Relaxed surfaces of NaCuZnIn2Te5 (P212121)

Miller indices refer to the conventional cell with roughly a = 10.6 Å, b = 10.8 Å, c = 10.7 Å. A slab's termination, or an adsorbate's site, needn't be the most stable one. Unless it was free, the lattice is the bulk crystal's, which may come from another functional.

A (100) slab (4 Cu, 8 In, 4 Na, 20 Te and 4 Zn atoms), relaxed in r2SCAN:
40
Lattice="10.7706 0 0 0 10.8242 0 0 0 26.9327" pbc="T T F"
Te 0.721 5.854 7.274
Te 8.507 9.194 8.379
Zn 1.81 4.363 8.987
In 10.63 7.552 9.248
Te 0.355 2.26 9.395
Na 6.76 6.737 9.561
Te 2.28 8.946 9.818
Te 3.992 5.063 10.265
Cu 9.355 3.531 10.642
In 7.787 10.032 10.879
In 1.399 0.387 11.172
Te 9.396 5.943 11.333
Te 7.464 2.016 11.414
Cu 3.544 7.393 11.383
In 4.928 3.133 12.082
Te 5.838 8.53 12.177
Na 1.169 4.213 12.303
Te 10.002 10.22 12.817
Zn 7.626 6.851 13.078
Te 3.031 1.44 13.251
Te 2.354 6.852 13.682
Zn 8.53 1.439 13.855
Te 6.154 4.807 14.116
Na 4.216 9.625 14.629
Te 10.318 3.118 14.755
In 0.457 8.545 14.851
Cu 1.842 1.981 15.55
Te 8.692 7.428 15.519
Te 6.76 0.531 15.6
In 3.986 5.799 15.761
In 8.369 4.62 16.054
Cu 6.8 8.944 16.29
Te 1.393 10.475 16.667
Te 3.106 3.534 17.114
Na 9.395 1.325 17.372
Te 5.03 7.672 17.537
In 5.525 2.14 17.684
Zn 3.576 9.776 17.945
Te 7.649 3.782 18.554
Te 4.665 0.442 19.659

A (010) slab (4 Cu, 8 In, 4 Na, 20 Te and 4 Zn atoms), relaxed in r2SCAN with the first 16 atoms held:
40
Lattice="10.6296 0 0 0 10.7706 0 0 0 24.9419" pbc="T T F"
Te 3.418 3.3 10.448
Cu 7.229 8.912 10.567
Zn 5.757 2.137 11.139
Te 5.03 7.611 11.118
Na 9.3 1.16 11.247
Te 0.742 6.187 11.783
In 3.091 9.434 12.021
Te 7.451 3.905 12.12
Te 8.493 9.291 12.822
In 2.224 4.048 12.921
Te 4.573 0.802 13.159
Na 6.644 6.545 13.695
Te 0.284 2.226 13.824
Zn 10.188 7.522 13.803
Cu 8.715 3.527 14.375
Te 1.897 8.685 14.494
Te 6.005 4.785 7.277
Te 2.238 6.953 7.476
In 7.468 2.772 8.361
Te 10.217 3.326 8.394
Na 3.867 9.455 8.416
Te 8.651 7.566 8.908
In 4.08 5.731 9.104
Zn 0.572 7.921 9.194
Te 6.497 0.371 9.338
Cu 1.346 2.057 9.655
Te 1.301 10.348 10.114
In 9.173 5.205 10.278
In 6.771 10.591 14.664
Te 4.014 4.963 14.828
Cu 3.969 7.442 15.287
Te 9.448 5.757 15.604
Zn 4.743 2.536 15.747
In 1.234 0.346 15.838
Te 7.293 2.181 16.034
Na 1.447 4.07 16.526
Te 5.727 8.712 16.548
In 8.476 8.158 16.581
Te 3.077 1.568 17.466
Te 9.939 10.171 17.665

A (203) slab (16 Cu, 32 In, 16 Na, 80 Te and 16 Zn atoms), relaxed in r2SCAN with the first 56 atoms held:
160
Lattice="10.8242 0 0 0 38.4826 0 0 0 26.477" pbc="T T F"
In 5.862 29.251 11.144
Te 3.389 30.659 11.192
Cu 7.316 11.277 11.371
Te 10.137 38.317 11.415
Cu 8.921 4.792 11.476
Te 6.765 13.827 11.523
Zn 4.08 33.248 11.538
Te 2.023 23.92 11.673
Te 7.436 2.739 11.829
Te 1.353 12.833 11.979
Cu 3.508 21.868 12.026
Zn 9.492 31.894 11.964
Cu 1.904 15.383 12.131
Te 4.724 26.825 12.087
Te 8.801 34.483 12.31
In 0.45 35.891 12.358
Te 10.473 16.642 12.525
Zn 6.744 25.098 12.531
Te 4.059 5.937 12.692
Na 6.636 7.871 12.712
Te 6.1 18.178 12.744
Na 4.188 36.732 12.712
Te 3.078 1.261 12.904
In 3.242 10.944 12.867
In 7.583 20.604 12.893
Te 5.763 22.703 13.047
Te 7.746 30.213 12.965
In 4.963 3.31 13.117
In 10.375 8.513 13.36
Te 0.351 27.602 13.43
Te 2.334 20.092 13.512
In 8.654 0.878 13.61
Te 8.491 10.561 13.573
In 2.171 29.701 13.584
Te 0.688 32.127 13.733
Na 1.224 3.952 13.765
Te 9.471 5.886 13.785
Na 9.6 13.573 13.765
Zn 1.332 25.208 13.946
Te 5.061 33.663 13.952
In 5.862 14.414 14.119
Te 3.389 15.822 14.167
Cu 7.316 34.922 14.346
Te 10.137 23.48 14.39
Zn 4.08 18.411 14.513
Cu 8.921 28.437 14.451
Te 6.765 37.472 14.498
Te 2.023 9.083 14.648
Te 7.436 26.385 14.804
Zn 9.492 17.057 14.939
Cu 3.508 7.031 15.001
Te 1.353 36.478 14.954
Cu 1.904 0.546 15.106
Te 4.724 11.988 15.062
Te 8.801 19.646 15.285
In 0.45 21.054 15.333
Te 0.253 18.665 7.332
Te 8.334 1.61 7.464
Te 0.544 23.312 7.562
Te 2.337 11.394 7.682
Te 9.186 35.691 7.652
Te 5.034 24.907 7.889
Na 9.68 4.207 8.015
In 1.661 20.915 8.09
Te 3.341 7.049 8.166
Na 0.707 33.926 8.282
Te 2.024 0.387 8.425
Te 10.122 14.699 8.408
In 10.118 38.214 8.374
Te 6.608 28.68 8.488
Zn 1.08 16.561 8.553
Te 1.308 27.438 8.62
Te 7.238 17.444 8.653
Cu 9.13 19.072 8.913
Te 4.549 3.056 9.005
Cu 6.896 26.103 8.992
Te 8.572 11.061 9.096
In 7.749 31.15 9.079
In 5.481 5.557 9.169
Zn 3.211 9.515 9.162
Zn 6.67 1.53 9.443
In 0.331 12.234 9.392
Te 5.849 33.247 9.389
Te 10.493 31.366 9.589
Cu 3.411 37.156 9.614
Te 8.057 6.402 9.672
Zn 9.184 8.723 9.669
Te 3.942 20.77 9.682
Cu 1.641 29.593 9.737
Na 4.105 13.022 9.756
Na 6.475 22.986 9.812
In 3.266 25.888 9.772
In 7.534 35.468 9.881
Te 3.142 16.084 9.951
In 4.993 18.194 10.159
In 10.498 23.447 10.223
Te 5.814 37.633 10.237
In 2.16 5.981 10.541
Te 2.405 35.019 10.546
Te 0.394 3.871 10.606
In 8.578 15.832 10.564
Na 9.856 28.205 10.569
Te 9.305 20.866 10.674
Te 8.604 25.44 10.73
Zn 1.527 1.429 10.781
Te 0.725 8.464 10.762
Te 5.033 9.953 11.021
Na 1.069 18.919 10.985
Te 10.445 1.869 15.456
Na 6.481 31.387 15.492
Te 6.137 3.358 15.715
Zn 6.939 10.394 15.696
Te 3.192 24.865 15.747
Te 3.893 29.439 15.802
In 7.572 5.842 15.936
Te 5.806 7.951 15.871
Te 7.817 15.286 15.931
Na 4.443 22.1 15.908
In 3.166 34.474 15.913
Te 0.402 12.672 16.24
In 5.086 26.858 16.254
In 10.406 32.111 16.318
Te 8.554 34.221 16.526
In 2.122 14.837 16.596
Cu 7.053 20.713 16.74
In 8.678 24.417 16.705
Na 1.063 27.32 16.665
Na 9.517 37.284 16.721
Zn 3.772 3.1 16.808
Te 2.645 5.421 16.804
Te 9.354 29.535 16.795
Cu 8.824 13.15 16.863
Te 5.081 18.939 16.888
Zn 1.258 10.293 17.033
Te 0.436 17.058 17.088
In 5.743 38.071 17.085
Zn 8.623 2.308 17.315
In 0.069 6.265 17.308
Te 3.16 0.761 17.381
In 2.337 19.155 17.398
Te 9.962 8.767 17.472
Cu 1.484 24.202 17.485
Cu 3.718 31.233 17.564
Te 1.826 32.862 17.824
Te 6.72 22.868 17.857
Zn 6.492 33.744 17.923
Te 1.195 21.625 17.989
Te 7.436 11.436 18.052
In 4.706 12.091 18.103
Te 4.709 35.606 18.069
Na 6.119 16.38 18.195
Te 8.753 4.773 18.311
In 7.073 29.39 18.387
Na 4.268 7.616 18.462
Te 10.446 25.398 18.588
Te 7.749 0.429 18.795
Te 3.774 14.614 18.825
Te 5.956 26.994 18.915
Te 2.922 10.212 19.013
Te 5.665 31.64 19.145

A (011) slab (8 Cu, 16 In, 8 Na, 40 Te and 8 Zn atoms), relaxed in r2SCAN:
80
Lattice="10.6296 0 0 0 15.2699 0 0 0 30.0843" pbc="T T F"
Te 1.45 5.237 6.946
Te 9.191 13.637 7.869
Na 0.594 11.395 8.108
Te 10.1 8.612 8.472
Te 8.549 2.61 8.58
Cu 1.515 7.148 8.556
In 2.58 3.635 8.702
Te 6.035 10.421 9.03
Na 9.528 5.527 9.053
Zn 9.866 0.467 9.188
Te 1.933 0.927 9.243
In 7.444 12.678 9.74
Te 3.347 7.681 10.241
Cu 3.491 14.423 10.152
In 6.774 2.001 10.516
Te 4.571 3.849 10.621
Te 2.195 12.31 10.573
Zn 5.471 6.295 10.692
Te 5.828 14.678 10.949
In 4.156 10.348 11.039
In 9.398 8.992 11.091
Te 7.719 6.785 11.745
Te 0.425 4.435 11.775
In 1.5 1.824 11.962
Te 8.746 11.565 12.11
Te 9.981 15.241 12.112
Zn 0.461 12.782 12.504
In 2.223 6.455 12.586
Te 7.269 2.949 13.193
Cu 8.882 4.919 13.164
Te 0.721 8.738 13.211
Na 4.057 13.564 13.33
Te 5.061 10.2 13.717
Te 3.258 1.308 14.028
Cu 7.286 11.466 14.215
In 8.383 0.677 14.441
Zn 4.934 3.276 14.511
Te 4.15 5.782 14.51
Na 6.813 7.632 14.641
Te 1.356 12.859 14.979
Te 6.671 13.845 15.105
Na 1.499 3.802 15.444
Te 9.464 5.651 15.574
Zn 10.249 8.157 15.574
In 3.068 10.757 15.643
Cu 1.971 15.237 15.869
Te 8.572 10.126 16.057
Te 10.376 1.233 16.367
Na 9.372 13.14 16.754
Te 6.035 2.695 16.874
Cu 3.567 6.514 16.921
Te 1.955 8.485 16.891
In 7.538 4.978 17.498
Zn 5.776 13.922 17.581
Te 4.666 11.462 17.972
Te 3.431 15.138 17.974
In 6.815 9.609 18.122
Te 2.405 4.648 18.339
Te 5.74 6.998 18.31
In 9.471 1.085 19.045
In 4.083 2.441 18.993
Te 0.513 12.026 19.135
Zn 0.156 5.138 19.392
Te 9.886 7.584 19.463
Te 7.51 14.393 19.512
In 1.459 9.433 19.568
Te 8.662 3.752 19.843
Cu 8.806 12.28 19.932
In 2.129 14.025 20.344
Te 7.248 10.506 20.841
Zn 4.551 10.967 20.896
Na 4.213 5.907 21.032
Te 0.72 1.013 21.054
In 7.895 7.799 21.382
Cu 6.83 4.286 21.528
Te 3.234 8.824 21.504
Te 4.785 2.821 21.613
Na 5.908 0.039 21.976
Te 3.876 13.067 22.215
Te 6.765 6.197 23.138

A (012) slab (12 Cu, 24 In, 12 Na, 60 Te and 12 Zn atoms), relaxed in r2SCAN with the first 50 atoms held:
120
Lattice="10.6296 0 0 0 24.1798 0 0 0 29.0553" pbc="T T F"
Te 4.04 0.194 11.623
Na 1.329 22.36 11.739
Te 4.573 14.278 11.936
Te 10.345 19.578 11.932
Zn 0.442 7.547 12.002
Zn 5.757 16.681 12.232
Te 5.03 4.65 12.301
Te 9.888 9.95 12.298
Na 6.644 1.867 12.495
Te 9.355 24.034 12.611
In 1.352 11.827 12.743
Na 3.986 8.079 12.829
Te 6.056 20.808 12.911
Te 3.418 17.818 12.965
Cu 7.229 5.722 13.221
Zn 10.188 2.206 13.418
Te 0.284 14.317 13.507
Cu 3.4 0.133 14.138
In 3.091 4.653 14.336
Te 7.212 12.432 14.288
Te 7.451 16.591 14.252
In 7.539 22.779 14.319
Te 1.274 6.772 14.365
In 9.277 18.686 14.379
Te 3.178 10.665 14.491
Te 8.493 3.872 14.564
Te 6.589 7.765 14.69
In 8.406 9.884 14.72
In 2.224 15.937 14.736
In 3.962 20.03 14.677
Te 1.897 2.105 14.767
Te 2.136 22.126 14.804
Cu 8.715 14.403 14.917
Te 5.599 0.22 15.548
Zn 4.873 12.331 15.637
Cu 1.914 8.815 15.834
Te 0.742 17.908 16.145
Te 8.732 20.898 16.091
Na 9.3 6.458 16.226
In 6.667 2.709 16.313
Te 4.04 14.683 16.444
Na 1.329 12.669 16.56
Te 4.573 4.587 16.757
Te 10.345 9.887 16.754
Zn 0.442 22.035 16.824
Te 9.888 0.258 17.119
Zn 5.757 6.99 17.053
Te 5.03 19.138 17.123
Na 6.644 16.356 17.317
Te 9.355 14.343 17.433
Te 4.926 14.288 7.329
Te 9.926 19.461 7.443
Te 9.093 9.627 7.737
Na 6.767 11.852 7.872
Te 5.711 6.338 8.011
Te 3.299 3.303 8.082
Na 4.11 17.499 8.105
Zn 5.852 3.754 8.462
In 1.038 21.221 8.481
Te 0.276 23.919 8.601
Cu 6.783 14.966 8.877
Te 7.619 2.091 9.173
Te 1.384 16.489 9.205
Te 7.068 22.125 9.168
In 7.41 8.172 9.326
In 3.168 14.426 9.466
Zn 9.897 11.261 9.561
Te 3.257 20.288 9.743
In 2.251 1.319 9.847
Te 1.911 7.621 9.846
In 8.372 19.712 9.81
In 3.673 5.497 9.916
Te 1.87 11.783 9.931
Te 6.707 17.388 9.872
Te 8.665 13.556 9.971
In 9.205 4.022 10.135
Cu 3.267 9.7 10.099
Cu 8.844 23.62 10.143
Te 5.672 9.89 10.763
Zn 5.017 22.047 10.784
Cu 1.862 18.302 10.969
Na 9.606 16.359 11.227
Te 8.691 6.486 11.275
Te 0.918 3.385 11.385
In 6.642 12.473 11.508
In 1.327 2.063 17.547
Te 6.233 11.151 17.67
Te 3.376 8.05 17.781
Na 4.291 22.358 17.829
Cu 7.177 20.415 18.087
Te 0.357 4.647 18.292
Zn 10.332 16.67 18.271
In 3.891 10.514 18.921
Cu 3.529 15.096 18.912
Cu 8.582 4.837 18.956
Te 3.35 0.98 19.084
Te 7.185 2.753 19.124
In 8.988 9.04 19.139
Te 7.226 6.916 19.209
In 7.566 13.217 19.208
In 3.058 19.005 19.245
Te 1.392 21.329 19.183
Te 8.572 18.429 19.312
Zn 4.583 3.276 19.494
In 8.483 0.11 19.59
In 2.096 6.365 19.729
Te 6.698 22.227 19.85
Te 2.304 12.446 19.882
Te 1.753 16.591 19.887
Cu 1.468 23.75 20.179
Te 5.591 14.797 20.454
Zn 0.537 10.783 20.594
In 6.353 17.496 20.574
Te 0.396 8.198 21.044
Te 8.614 11.234 20.973
Na 9.424 21.217 20.95
Na 1.452 2.685 21.183
Te 3.778 4.91 21.318
Te 4.611 19.255 21.613
Te 10.241 0.249 21.726

A (201) slab (12 Cu, 24 In, 12 Na, 60 Te and 12 Zn atoms), relaxed in r2SCAN with the first 48 atoms held:
120
Lattice="10.8242 0 0 0 24.021 0 0 0 28.9794" pbc="T T F"
Te 4.059 14.718 11.645
Te 4.724 4.438 11.935
In 0.45 21.838 11.895
Te 10.473 9.738 12.037
Te 5.061 19.112 12.176
Te 10.137 0.391 12.278
In 5.862 7.012 12.318
Te 9.471 14.132 12.568
Na 6.636 16.388 12.62
Na 4.188 22.393 12.619
Zn 1.332 2.112 12.749
Te 6.1 10.963 12.988
Te 3.389 8.212 13.057
Cu 7.316 20.011 13.142
Te 0.351 4.448 13.486
In 10.375 16.625 13.501
Te 7.436 2.71 14.077
Cu 3.508 14.524 14.193
Te 3.078 0.893 14.279
Zn 9.492 8.902 14.339
In 7.583 12.997 14.319
In 3.242 18.981 14.277
Te 7.746 6.946 14.376
Te 1.353 21.062 14.441
Te 6.765 22.151 14.538
Zn 4.08 10.29 14.64
Te 2.334 12.246 14.603
In 8.654 0.21 14.702
In 2.171 6.195 14.66
Te 8.491 18.299 14.701
Cu 8.921 4.667 14.787
Te 2.023 16.482 14.903
In 4.963 2.567 15.478
Te 5.763 14.744 15.493
Cu 1.904 23.202 15.837
Te 8.801 10.98 15.922
Te 0.688 8.229 15.991
Zn 6.744 17.08 16.231
Na 1.224 2.804 16.359
Te 4.059 5.059 16.411
Na 9.6 20.82 16.36
In 0.45 12.179 16.661
Te 4.724 18.801 16.701
Te 10.473 0.079 16.803
Te 5.061 9.454 16.942
Te 10.137 14.753 17.044
In 5.862 21.375 17.084
Te 9.471 4.474 17.334
Te 4.899 4.619 7.275
Te 10.293 9.857 7.475
Te 9.129 23.977 7.65
Na 6.647 2.199 8.03
Na 4.108 7.855 8.034
Te 5.708 20.842 8.07
Te 3.265 17.805 8.195
Zn 1.01 11.575 8.505
Te 0.319 14.102 8.603
In 5.968 18.13 8.674
Cu 6.734 5.405 8.773
Te 7.333 12.319 9.063
Te 1.435 6.82 9.234
Te 7.97 16.465 9.371
In 7.471 22.602 9.402
In 10.083 1.739 9.548
In 3.246 4.796 9.503
Te 3.108 10.548 9.601
Te 2.172 21.933 9.739
Te 6.82 7.769 9.773
In 8.766 9.944 9.777
In 2.162 15.749 9.878
Zn 3.783 19.916 9.899
Te 8.572 4.023 10.01
Cu 3.402 0.067 10.112
Te 2 2.152 10.101
Cu 9.033 13.907 10.054
Zn 9.401 18.342 10.248
Te 5.813 0.412 10.733
In 5.064 12.224 10.688
Cu 1.849 8.621 11.033
Te 8.768 20.704 11.141
Te 0.861 17.905 11.322
Na 9.979 6.594 11.388
Zn 6.755 2.843 11.467
Na 1.294 12.402 11.696
Na 6.706 6.79 17.284
Zn 1.343 16.349 17.512
Na 4.567 12.598 17.591
Te 6.273 1.287 17.658
Te 3.356 22.508 17.838
Cu 7.261 10.571 17.946
Te 0.401 18.78 18.246
In 10.476 6.968 18.292
Zn 3.989 0.85 18.731
Cu 3.621 5.285 18.925
Te 7.413 17.04 18.879
Cu 8.814 19.125 18.868
Te 3.16 15.168 18.969
In 7.574 3.443 19.101
Zn 9.196 23.297 19.08
In 3.354 9.248 19.203
Te 1.407 11.423 19.206
Te 7.584 21.28 19.24
Te 8.52 8.644 19.379
In 4.671 17.453 19.431
In 8.659 14.396 19.477
Te 2.557 2.726 19.609
In 2.059 20.611 19.578
Te 6.847 12.371 19.746
Te 1.921 6.873 19.916
Cu 1.322 13.787 20.206
In 0.556 1.062 20.305
Te 5.731 5.089 20.376
Zn 6.422 7.617 20.474
Te 8.677 1.387 20.785
Na 9.52 11.337 20.945
Na 1.235 16.992 20.95
Te 0.295 22.371 20.909
Te 3.717 19.236 21.329
Te 4.881 9.334 21.504
Te 10.311 14.573 21.705

A (201) slab (20 Cu, 40 In, 20 Na, 100 Te and 20 Zn atoms), relaxed in r2SCAN with the first 48 atoms held:
200
Lattice="10.8242 0 0 0 24.021 0 0 0 38.5116" pbc="T T F"
Te 4.059 5.059 16.411
In 0.45 12.179 16.661
Te 4.724 18.801 16.701
Te 10.473 0.079 16.803
Te 5.061 9.454 16.942
Te 10.137 14.753 17.044
In 5.862 21.375 17.084
Te 9.471 4.474 17.334
Na 6.636 6.729 17.386
Na 4.188 12.734 17.385
Zn 1.332 16.474 17.515
Te 6.1 1.304 17.754
Te 3.389 22.574 17.823
Cu 7.316 10.353 17.908
In 10.375 6.966 18.267
Te 0.351 18.81 18.252
Te 7.436 17.072 18.843
Cu 3.508 4.866 18.959
In 3.242 9.323 19.043
Te 3.078 15.255 19.045
In 7.583 3.338 19.085
Te 7.746 21.309 19.142
Zn 9.492 23.264 19.105
Te 1.353 11.403 19.207
Te 6.765 12.492 19.304
Zn 4.08 0.631 19.406
Te 2.334 2.587 19.369
In 2.171 20.557 19.426
Te 8.491 8.64 19.467
In 8.654 14.573 19.468
Cu 8.921 19.03 19.553
Te 2.023 6.823 19.669
In 4.963 16.929 20.244
Te 5.763 5.086 20.26
Cu 1.904 13.543 20.603
Te 8.801 1.321 20.688
Te 0.688 22.591 20.757
Zn 6.744 7.421 20.997
Na 9.6 11.161 21.126
Na 1.224 17.166 21.125
Te 4.059 19.422 21.177
In 0.45 2.521 21.428
Te 4.724 9.142 21.467
Te 10.473 14.442 21.569
Te 5.061 23.816 21.708
Te 10.137 5.095 21.81
In 5.862 11.716 21.85
Te 9.471 18.836 22.1
Te 4.892 4.616 7.324
Te 10.29 9.89 7.453
Te 9.097 24.008 7.747
Na 4.08 7.834 7.999
Te 5.734 20.776 8.048
Na 6.646 2.189 8.068
Te 3.259 17.768 8.181
Zn 0.986 11.601 8.526
Te 0.296 14.12 8.679
Cu 6.757 5.352 8.805
In 5.881 18.131 9.023
Te 7.317 12.352 9.082
Te 1.417 6.817 9.205
Te 8.017 16.49 9.32
In 7.399 22.586 9.415
In 3.224 4.795 9.538
Te 3.11 10.567 9.58
Te 2.054 22.014 9.629
Te 6.801 7.763 9.725
In 8.723 9.955 9.725
Zn 3.661 20.02 9.739
In 9.995 1.657 9.772
In 2.142 15.795 9.916
Cu 3.36 0.08 10.1
Te 1.955 2.172 10.056
Te 8.525 4.001 10.125
Cu 8.972 13.981 10.092
Zn 9.415 18.347 10.287
In 5.061 12.22 10.709
Te 5.756 0.408 10.764
Cu 1.839 8.641 10.966
Te 8.782 20.725 11.132
Na 9.986 6.583 11.356
Te 0.845 17.886 11.413
Zn 6.641 2.846 11.512
Te 4.104 14.742 11.632
Na 1.306 12.422 11.709
In 0.463 21.855 11.88
Te 4.616 4.449 12.036
Te 10.461 9.751 11.963
Te 5.004 19.216 12.019
In 5.872 7.015 12.271
Te 10.224 0.415 12.459
Na 6.752 16.297 12.512
Te 9.484 14.099 12.611
Zn 1.494 2.267 12.689
Na 4.17 22.416 12.661
Te 3.372 8.22 12.991
Te 6.119 10.945 13.014
Cu 7.288 19.992 13.075
Te 0.353 4.492 13.501
In 10.387 16.563 13.604
Te 7.416 2.755 14.106
Cu 3.542 14.499 14.166
Te 3.082 0.922 14.292
Zn 9.511 8.906 14.254
In 3.27 18.903 14.253
Te 7.736 6.975 14.36
In 7.582 12.953 14.353
Te 1.429 21.064 14.393
Te 6.748 22.118 14.53
In 2.2 6.24 14.638
Zn 4.089 10.247 14.613
Te 2.372 12.237 14.646
Te 8.452 18.292 14.654
In 8.506 0.266 14.835
Cu 8.909 4.719 14.791
Te 2.06 16.432 14.94
In 4.954 2.588 15.495
Te 5.778 14.742 15.489
Cu 1.906 23.207 15.83
Te 8.825 10.952 15.932
Te 0.681 8.23 15.989
Zn 6.746 17.064 16.239
Na 1.225 2.848 16.329
Na 9.628 20.799 16.34
Na 4.216 3.097 22.171
Na 6.638 21.048 22.183
Zn 1.333 6.831 22.272
Te 6.093 15.665 22.523
Te 3.413 12.943 22.579
Cu 7.318 0.689 22.682
Te 0.365 9.153 23.023
In 10.366 21.307 23.016
Te 7.472 7.463 23.571
Cu 3.497 19.177 23.721
In 3.094 23.629 23.677
Te 3.039 5.603 23.857
Te 7.784 11.658 23.865
Zn 9.501 13.649 23.898
In 7.612 17.656 23.874
Te 1.336 1.778 23.982
Te 6.841 2.832 24.119
In 2.17 10.942 24.158
Te 2.324 16.92 24.152
Te 8.494 22.974 24.219
In 8.682 4.992 24.258
Cu 8.954 9.396 24.346
Zn 4.099 14.989 24.257
Te 2.004 21.141 24.406
In 4.975 7.332 24.907
Te 5.765 19.404 25.011
Cu 1.876 3.903 25.436
Te 0.707 12.95 25.497
Te 8.784 15.676 25.521
Zn 6.906 21.629 25.822
Na 9.582 1.479 25.85
Te 4.072 9.797 25.9
Na 1.34 7.598 25.999
Te 4.812 23.48 26.053
In 0.46 16.881 26.241
Te 10.416 4.679 26.492
Te 5.049 14.144 26.548
Te 10.028 19.447 26.476
In 5.875 2.04 26.632
Na 6.718 11.473 26.803
Te 9.516 9.154 26.88
Zn 1.228 21.049 26.999
Te 6.257 6.009 27.099
Na 4.574 17.312 27.156
Te 3.369 3.171 27.38
Cu 7.251 15.254 27.545
Te 0.344 23.488 27.747
In 10.474 11.676 27.802
Zn 4.003 5.548 28.225
Cu 3.56 9.914 28.419
Te 3.113 19.895 28.386
Cu 8.772 23.815 28.411
Te 7.367 21.723 28.456
In 7.554 8.1 28.596
In 4.583 22.238 28.739
Zn 9.074 3.875 28.773
In 3.311 13.94 28.786
Te 1.389 16.133 28.787
Te 7.466 1.881 28.883
Te 8.522 13.329 28.931
In 8.636 19.1 28.973
In 1.987 1.309 29.096
Te 2.605 7.406 29.192
Te 6.829 17.078 29.306
Te 1.905 11.543 29.429
In 0.469 5.764 29.488
Cu 1.345 18.543 29.706
Te 5.708 9.775 29.833
Zn 6.399 12.294 29.986
Te 8.671 6.127 30.331
Na 1.233 21.707 30.444
Te 0.322 3.12 30.464
Na 9.492 16.061 30.512
Te 3.685 23.908 30.765
Te 4.878 14.005 31.058
Te 10.304 19.28 31.187

A (111) slab (16 Cu, 32 In, 16 Na, 80 Te and 16 Zn atoms), relaxed in r2SCAN with the first 58 atoms held:
160
Lattice="15.1708 0 0 0.2753 26.3457 0 0 0 27.2221" pbc="T T F"
Na 3.919 9.002 11.549
Na 11.642 22.174 11.549
Te 1.304 10.872 11.553
Na 13.252 11.886 11.616
Te 9.027 24.044 11.553
Na 5.804 25.058 11.616
Te 1.165 6.652 11.686
Te 8.888 19.825 11.686
Na 13.366 5.404 11.764
Te 12.693 8.76 11.762
Na 5.918 18.576 11.764
Te 5.246 21.933 11.762
Cu 15.188 8.841 12.535
Cu 7.74 22.014 12.535
Te 5.838 6.349 12.551
Te 13.561 19.522 12.551
Te 6.819 1.921 12.698
Te 10.143 5.121 12.74
Te 14.542 15.094 12.698
Te 2.696 18.294 12.74
In 8.823 -0.002 13.134
In 1.375 13.171 13.134
In 3.26 5.509 13.177
Zn 10.806 7.615 13.207
In 10.983 18.682 13.177
Zn 3.358 20.788 13.207
Te 11.424 1.118 13.423
Te 3.976 14.29 13.423
Te 8.674 9.248 13.506
Te 1.226 22.42 13.506
Te 2.773 2.735 13.611
Te 10.496 15.908 13.611
Te 0.029 0.074 14.17
Te 7.752 13.247 14.17
Cu 11.43 3.513 14.321
Cu 3.982 16.685 14.321
Cu 4.886 1.538 14.415
Cu 6.561 8.088 14.362
Cu 12.609 14.711 14.415
Cu 14.284 21.26 14.362
Na 7.527 4.495 14.502
Na 15.251 17.668 14.502
Te 4.628 9.832 14.58
Te 12.219 12.155 14.649
Te 12.351 23.005 14.58
Te 4.771 25.327 14.649
Te 13.924 4.212 14.658
Te 6.477 17.385 14.658
Te 15.194 8.879 15.092
Te 7.746 22.052 15.092
Zn 0.641 2.466 15.249
In 9.602 11.347 15.188
Zn 8.364 15.639 15.249
In 2.154 24.52 15.188
In 5.227 12.499 15.253
In 12.95 25.672 15.253
Te 11.418 7.824 15.823
Te 3.97 20.997 15.823
Te 15.12 8.946 7.827
Te 7.678 22.252 7.842
Te 10.586 25.585 7.765
Te 4.331 18.871 8.067
Te 6.362 0.071 8.213
Te 11.822 5.676 8.159
Te 4.457 7.429 8.217
Te 14.32 13.183 8.198
Te 12.239 21.264 8.446
Na 7.547 13.241 8.66
Te 7.498 4.498 8.773
In 11.95 8.773 8.799
Te 15.17 17.751 8.761
Cu 11.972 23.782 8.773
Na 15.234 26.285 8.758
Cu 12.042 13.853 8.975
Cu 13.426 4.146 9.065
Cu 5.98 9.166 9.149
Cu 4.99 16.676 9.067
Zn 8.43 24.684 9.061
Cu 4.467 25.832 9.059
In 1.904 7.592 9.165
Te 8.411 8.363 9.228
Zn 0.173 11.073 9.237
Te 11.359 16.304 9.207
In 9.665 20.832 9.202
In 5.533 21.039 9.207
Te 1.088 21.43 9.187
Te 3.199 14.884 9.307
Te 3.626 3.454 9.358
Te 10.309 1.254 9.799
In 10.066 4.417 9.894
In 14.073 15.447 9.926
In 6.129 2.322 9.95
Zn 6.41 6.633 9.957
In 2.506 17.572 10.023
Zn 14.232 19.974 9.992
Te 10.225 12.488 10.276
Te 5.713 11.425 10.407
Te 14.448 2.504 10.515
Te 6.933 15.732 10.465
Te 2.633 25.575 10.603
Te 13.407 24.62 10.688
In 2.019 2.02 11.011
In 8.294 10.494 11.006
Zn 5.013 13.987 11.012
In 0.741 23.441 10.953
Zn 12.552 0.778 11.076
In 9.624 15.13 11.058
Te 1.237 12.544 15.855
Te 8.864 25.694 15.896
Te 3.004 5.997 15.986
Te 10.725 19.206 15.966
In 14.028 6.525 16.216
In 6.522 19.726 16.233
In 2.611 8.808 16.319
Zn 14.165 11.177 16.25
In 10.338 22.04 16.319
Zn 6.598 24.266 16.281
Te 5.712 2.728 16.602
Te 13.426 15.955 16.556
Te 10.347 3.484 16.735
Te 2.859 16.774 16.725
Te 14.718 20.187 16.705
In 9.482 6.059 16.801
Te 6.938 7.01 16.752
In 0.745 14.991 17.284
In 2.129 19.426 17.441
In 8.148 1.703 17.474
Zn 12.917 18.444 17.51
Zn 5.149 5.142 17.551
Te 1.435 2.105 17.713
Te 9.115 15.291 17.719
Na 4.048 0.264 17.789
Na 13.438 3.102 17.817
Na 11.778 13.657 17.756
Na 5.907 16.345 17.807
Te 12.528 0.056 17.912
Na 5.868 9.891 17.919
Te 8.895 10.976 17.893
Te 5.076 13.241 17.929
Te 1.432 24.137 17.852
Cu 15.071 0.06 17.983
Cu 7.63 13.229 18.002
Na 13.627 22.937 17.991
In 11.607 9.931 18.087
In 1.728 4.827 18.504
Zn 2.724 11.96 18.497
In 9.434 18.059 18.484
In 3.836 22.599 18.475
Zn 10.363 25.19 18.65
Te 6.044 24.163 18.805
Te 14.394 6.014 18.903
Te 13.884 11.449 18.889
Te 6.931 19.182 18.912
Te 2.949 9.456 18.951
Te 10.633 22.657 18.954
Te 0.915 13.465 19.648
Te 11.762 18.483 19.809
Te 8.642 0.553 19.886
Te 4.019 5.376 19.853
Te 3.046 20.36 19.874
